Relaxed point defects in Pd5InAl2 (I4/mmm)

Each is one defect in a periodic cell, named by the atoms that it adds and removes. Nearby atoms may have rearranged, and its site needn't be the most stable one. Unless it was free, the lattice is the bulk crystal's, which may come from another functional.

One Pd vacancy (Al18In9Pd44), relaxed in r2SCAN:
71
Lattice="6.1279 6.1279 7.2253 6.1279 -6.1279 7.2253 24.5118 0 14.4505" pbc="T T T"
Pd 2.044 0 2.022
Al 4.083 0 3.572
Pd 6.128 0 5.182
In 8.155 -4.101 7.225
Pd 6.128 -2.048 7.225
Pd 10.211 -2.045 7.225
In 8.165 0 7.225
In 12.256 0 7.225
Pd 6.128 2.048 7.225
Pd 10.211 2.045 7.225
In 8.155 4.101 7.225
Pd 10.212 -4.086 9.272
Pd 8.17 -2.044 9.272
Pd 12.256 -2.043 9.263
Pd 10.213 0 9.263
Pd 14.299 0 9.263
Pd 8.17 2.044 9.272
Pd 12.256 2.043 9.263
Pd 10.212 4.086 9.272
Al 10.218 -2.038 10.8
Al 14.293 -2.038 10.8
Al 10.218 2.038 10.8
Al 14.293 2.038 10.8
Al 12.256 -4.083 10.879
Al 12.256 0 10.893
Al 16.339 0 10.879
Al 12.256 4.083 10.879
Pd 14.298 -4.084 12.404
Pd 12.256 -2.044 12.428
Pd 16.34 -2.042 12.404
Pd 14.3 0 12.428
Pd 18.384 0 12.407
Pd 12.256 2.044 12.428
Pd 16.34 2.042 12.404
Pd 14.298 4.084 12.404
Pd 20.428 -4.083 14.451
In 18.384 -2.037 14.451
In 22.485 -2.027 14.451
Pd 16.336 0 14.451
Pd 20.432 0 14.451
In 18.384 2.037 14.451
In 22.485 2.027 14.451
Pd 20.428 4.083 14.451
Pd 22.47 -4.084 16.497
Pd 20.428 -2.042 16.497
Pd 24.512 -2.044 16.473
Pd 18.384 0 16.494
Pd 22.468 0 16.473
Pd 20.428 2.042 16.497
Pd 24.512 2.044 16.473
Pd 22.47 4.084 16.497
Al 24.512 -4.083 18.022
Al 20.429 0 18.022
Al 24.512 0 18.008
Al 24.512 4.083 18.022
Al 22.474 -2.038 18.101
Al 26.549 -2.038 18.101
Al 22.474 2.038 18.101
Al 26.549 2.038 18.101
Pd 26.556 -4.086 19.629
Pd 24.512 -2.043 19.638
Pd 28.598 -2.044 19.629
Pd 22.469 0 19.638
Pd 26.555 0 19.638
Pd 24.512 2.043 19.638
Pd 28.598 2.044 19.629
Pd 26.556 4.086 19.629
In 28.603 0 21.676
Pd 30.64 0 23.719
Al 32.685 0 25.329
Pd 34.723 0 26.879

One In vacancy (Al18In8Pd45), relaxed in r2SCAN:
71
Lattice="6.1279 6.1279 7.2253 6.1279 -6.1279 7.2253 24.5118 0 14.4505" pbc="T T T"
Pd 0 0 0
Pd 2.029 0 2.04
Al 4.066 0 3.589
Pd 6.128 0 5.166
In 8.185 -4.071 7.225
Pd 6.128 -2.04 7.225
Pd 10.209 -2.047 7.225
In 8.184 0 7.225
Pd 6.128 2.04 7.225
Pd 10.209 2.047 7.225
In 8.185 4.071 7.225
Pd 12.256 -2.039 9.227
Pd 10.217 0 9.227
Pd 14.295 0 9.227
Pd 12.256 2.039 9.227
Pd 10.204 -4.093 9.278
Pd 8.163 -2.052 9.278
Pd 8.163 2.052 9.278
Pd 10.204 4.093 9.278
Al 10.225 -2.031 10.775
Al 14.287 -2.031 10.775
Al 12.256 0 10.814
Al 10.225 2.031 10.775
Al 14.287 2.031 10.775
Al 12.256 -4.066 10.861
Al 16.321 0 10.861
Al 12.256 4.066 10.861
Pd 14.291 -4.076 12.398
Pd 12.256 -2.029 12.41
Pd 16.332 -2.035 12.398
Pd 14.285 0 12.41
Pd 18.384 0 12.391
Pd 12.256 2.029 12.41
Pd 16.332 2.035 12.398
Pd 14.291 4.076 12.398
Pd 20.43 -4.081 14.451
In 18.384 -2.056 14.451
In 22.455 -2.057 14.451
Pd 16.343 0 14.451
Pd 20.424 0 14.451
In 18.384 2.056 14.451
In 22.455 2.057 14.451
Pd 20.43 4.081 14.451
Pd 22.477 -4.076 16.503
Pd 20.435 -2.035 16.503
Pd 24.512 -2.029 16.491
Pd 18.384 0 16.51
Pd 22.483 0 16.491
Pd 20.435 2.035 16.503
Pd 24.512 2.029 16.491
Pd 22.477 4.076 16.503
Al 24.512 -4.066 18.04
Al 20.446 0 18.04
Al 24.512 4.066 18.04
Al 22.481 -2.031 18.126
Al 26.543 -2.031 18.126
Al 24.512 0 18.087
Al 22.481 2.031 18.126
Al 26.543 2.031 18.126
Pd 26.563 -4.093 19.623
Pd 28.605 -2.052 19.623
Pd 28.605 2.052 19.623
Pd 26.563 4.093 19.623
Pd 24.512 -2.039 19.674
Pd 22.472 0 19.674
Pd 26.551 0 19.674
Pd 24.512 2.039 19.674
In 28.584 0 21.676
Pd 30.64 0 23.735
Al 32.702 0 25.312
Pd 34.739 0 26.861

One Al vacancy (Al17In9Pd45), relaxed in r2SCAN:
71
Lattice="6.1279 6.1279 7.2253 6.1279 -6.1279 7.2253 24.5118 0 14.4505" pbc="T T T"
Pd 1.997 0 2.068
Al 4.056 0 3.57
Pd 6.128 0 5.182
In 8.164 -4.092 7.234
Pd 10.204 -2.052 7.227
In 8.172 0 7.211
Pd 10.204 2.052 7.227
In 8.164 4.092 7.234
Pd 10.205 -4.09 9.276
Pd 8.165 -2.051 9.276
Pd 12.256 -2.05 9.258
Pd 10.206 0 9.258
Pd 14.306 0 9.258
Pd 12.256 2.05 9.258
Pd 8.165 2.051 9.276
Pd 10.205 4.09 9.276
Al 10.209 -2.047 10.789
Al 14.303 -2.047 10.789
Al 10.209 2.047 10.789
Al 14.303 2.047 10.789
Al 12.256 -4.094 10.877
Al 12.256 0 10.86
Al 16.349 0 10.877
Al 12.256 4.094 10.877
Pd 14.304 -4.083 12.395
Pd 12.256 -2.045 12.398
Pd 16.339 -2.048 12.395
Pd 14.301 0 12.398
Pd 18.384 0 12.407
Pd 12.256 2.045 12.398
Pd 16.339 2.048 12.395
Pd 14.304 4.083 12.395
In 18.384 -2.044 14.436
Pd 12.256 0 14.438
In 18.384 2.044 14.436
Pd 20.435 -4.076 14.452
In 22.476 -2.036 14.46
Pd 16.326 0 14.46
Pd 20.441 0 14.46
In 22.476 2.036 14.46
Pd 20.435 4.076 14.452
Pd 22.474 -4.077 16.501
Pd 20.435 -2.038 16.501
Pd 24.512 -1.997 16.519
Pd 18.384 0 16.501
Pd 22.515 0 16.519
Pd 20.435 2.038 16.501
Pd 24.512 1.997 16.519
Pd 22.474 4.077 16.501
Al 24.512 -4.056 18.021
Al 20.455 0 18.021
Al 24.512 4.056 18.021
Al 22.52 -1.992 18.108
Al 26.504 -1.992 18.108
Al 22.52 1.992 18.108
Al 26.504 1.992 18.108
Pd 26.557 -4.08 19.621
Pd 24.512 -2.035 19.648
Pd 28.591 -2.045 19.621
Pd 22.477 0 19.648
Pd 26.547 0 19.648
Pd 24.512 2.035 19.648
Pd 28.591 2.045 19.621
Pd 26.557 4.08 19.621
Pd 30.64 -2.058 21.685
In 24.512 0 21.652
In 28.596 0 21.662
Pd 30.64 2.058 21.685
Pd 30.64 0 23.727
Al 32.674 0 25.328
Pd 34.722 0 26.848
